Relaxed structures: SrMg2N2

A uniaxial stress strained SrMg2N2 along [100]. Positive strain is tensile. Indices refer to the conventional cell of the ordered crystal (P4mm). The atoms and the rest of the lattice relaxed, so that the only stress is the imposed one.

SrMg2N2 (P4mm), relaxed in AM05 (SIESTA):
{"group": "P4mm", "cell": {"a": 3.804, "c": 5.698}, "sites": [["Mg", "2c", 0, 0.5, 0.8497], ["N", "1a", 0, 0, 0.0611], ["N", "1b", 0.5, 0.5, 0.7128], ["Sr", "1b", 0.5, 0.5, 0.2886]]}

SrMg2N2 (P4mm), -0.5% uniaxial strain along [100], relaxed in PBEsol (VASP):
{"group": "Pmm2", "cell": {"a": 3.756, "b": 3.776, "c": 5.694}, "sites": [["Mg", "1b", 0, 0.5, 0.8507], ["Mg", "1c", 0.5, 0, 0.85], ["N", "1a", 0, 0, 0.0571], ["N", "1d", 0.5, 0.5, 0.7137], ["Sr", "1d", 0.5, 0.5, 0.2903]]}

SrMg2N2 (P4mm), -0.5% uniaxial strain along [100], relaxed in AM05 (SIESTA):
{"group": "Pmm2", "cell": {"a": 3.785, "b": 3.804, "c": 5.706}, "sites": [["Mg", "1b", 0, 0.5, 0.8502], ["Mg", "1c", 0.5, 0, 0.8494], ["N", "1a", 0, 0, 0.0615], ["N", "1d", 0.5, 0.5, 0.7121], ["Sr", "1d", 0.5, 0.5, 0.2888]]}

SrMg2N2 (P4mm), -1% uniaxial strain along [100], relaxed in PBEsol (VASP):
{"group": "Pmm2", "cell": {"a": 3.737, "b": 3.776, "c": 5.701}, "sites": [["Mg", "1b", 0, 0.5, 0.8512], ["Mg", "1c", 0.5, 0, 0.8498], ["N", "1a", 0, 0, 0.0575], ["N", "1d", 0.5, 0.5, 0.713], ["Sr", "1d", 0.5, 0.5, 0.2904]]}

SrMg2N2 (P4mm), -1% uniaxial strain along [100], relaxed in AM05 (SIESTA):
{"group": "Pmm2", "cell": {"a": 3.766, "b": 3.805, "c": 5.713}, "sites": [["Mg", "1b", 0, 0.5, 0.8507], ["Mg", "1c", 0.5, 0, 0.8491], ["N", "1a", 0, 0, 0.0619], ["N", "1d", 0.5, 0.5, 0.7113], ["Sr", "1d", 0.5, 0.5, 0.2889]]}

SrMg2N2 (P4mm), -1.5% uniaxial strain along [100], relaxed in PBEsol (VASP):
{"group": "Pmm2", "cell": {"a": 3.718, "b": 3.777, "c": 5.709}, "sites": [["Mg", "1b", 0, 0.5, 0.8518], ["Mg", "1c", 0.5, 0, 0.8495], ["N", "1a", 0, 0, 0.0579], ["N", "1d", 0.5, 0.5, 0.7123], ["Sr", "1d", 0.5, 0.5, 0.2905]]}

SrMg2N2 (P4mm), -1.5% uniaxial strain along [100], relaxed in AM05 (SIESTA):
{"group": "Pmm2", "cell": {"a": 3.747, "b": 3.806, "c": 5.721}, "sites": [["Mg", "1b", 0, 0.5, 0.8512], ["Mg", "1c", 0.5, 0, 0.8488], ["N", "1a", 0, 0, 0.0622], ["N", "1d", 0.5, 0.5, 0.7106], ["Sr", "1d", 0.5, 0.5, 0.289]]}

SrMg2N2 (P4mm), -1.5% uniaxial strain along [100], other dimensions held, relaxed in PBEsol (VASP):
{"group": "Pmm2", "cell": {"a": 3.718, "b": 3.775, "c": 5.686}, "sites": [["Mg", "1b", 0, 0.5, 0.8516], ["Mg", "1c", 0.5, 0, 0.8493], ["N", "1a", 0, 0, 0.0582], ["N", "1d", 0.5, 0.5, 0.7126], ["Sr", "1d", 0.5, 0.5, 0.2901]]}

SrMg2N2 (P4mm), -1.5% uniaxial strain along [100], other dimensions held, relaxed in AM05 (SIESTA):
{"group": "Pmm2", "cell": {"a": 3.747, "b": 3.804, "c": 5.698}, "sites": [["Mg", "1b", 0, 0.5, 0.8511], ["Mg", "1c", 0.5, 0, 0.8487], ["N", "1a", 0, 0, 0.0625], ["N", "1d", 0.5, 0.5, 0.711], ["Sr", "1d", 0.5, 0.5, 0.2886]]}
